Ba4Ra2As3I3 (P-1)

Ba4Ra2As3I3 was modelled from Ra2AsI (R-3m; itself a constructed crystal) by replacing 66.7% of the Ra by Ba in an ordered pattern.

How was it computed?
HSE06: hybrid DFT (our DFT code), gave the structure
r2SCAN: meta-GGA DFT (our DFT code), relaxed for itself
r2SCAN+SOC: meta-GGA DFT (our DFT code), at the HSE06 geometry

Computing times, on virtual CPUs of a shared AMD EPYC server
Method | k-points | One run
HSE06 (our DFT code) | 2×2×2 | 94 s on 2 CPUs
r2SCAN (our DFT code) | 4×4×3 | 2.1 min on 2 CPUs
r2SCAN+SOC (our DFT code) | 4×4×3 | 2.5 min on 8 CPUs
N12-SX (VASP) | 2×2×2 | not given
One run is the wall time to compute the 12-atom cell from scratch, at fixed geometry with those k-points, plus any analysis of its bands, orbitals and charges, which differs between methods. Semilocal runs correct the energies, forces and stresses of HSE06 (our DFT code) for a coarse k-mesh, and a single run's time leaves them out.

The formation energy's elemental references include the I2 molecule. The HSE06 k-mesh is coarse, which can put its gap about 0.05 eV off.

Where are the atoms?
The crystal is triclinic (P-1). Its primitive cell in extended XYZ format, in Å:
12
Lattice="7.326 -4.2292 -0.002 -7.3265 -4.2301 0.0048 0.0038 -2.817 -8.428" pbc="T T T"
As -0.025 -0.044 -0.002
As -2.442 -4.23 0.003
As 2.471 -7.003 -8.425
I -0.044 -5.561 -4.215
I 4.886 -5.638 -4.215
I -4.837 -5.715 -4.208
Ba 2.448 -4.219 -6.747
Ba -2.447 -4.23 -6.744
Ba -0.002 -2.827 -1.681
Ba -2.434 -7.046 -1.679
Ra 0.014 -8.459 -6.672
Ra 2.431 -7.046 -1.753

Ba has 3 As at 3.25 to 3.28 and 3 I at 3.73 to 3.80 Å; Ra has 3 As at 3.33 to 3.36 and 3 I at 3.75 to 3.80 Å.

What does the calculation predict?
Method | Band gap (eV) | Formation energy (eV/atom) | Volume per atom (Å³)
HSE06 | 1.90 | −1.665 | 43.53
r2SCAN | 1.51 | −1.777 | 43.58
r2SCAN+SOC | 1.48 | n/a | n/a

In HSE06 the gap is direct in this ordered cell.

What is known of its stability?
At 0 K, HSE06 finds no imaginary vibration at the zone centre.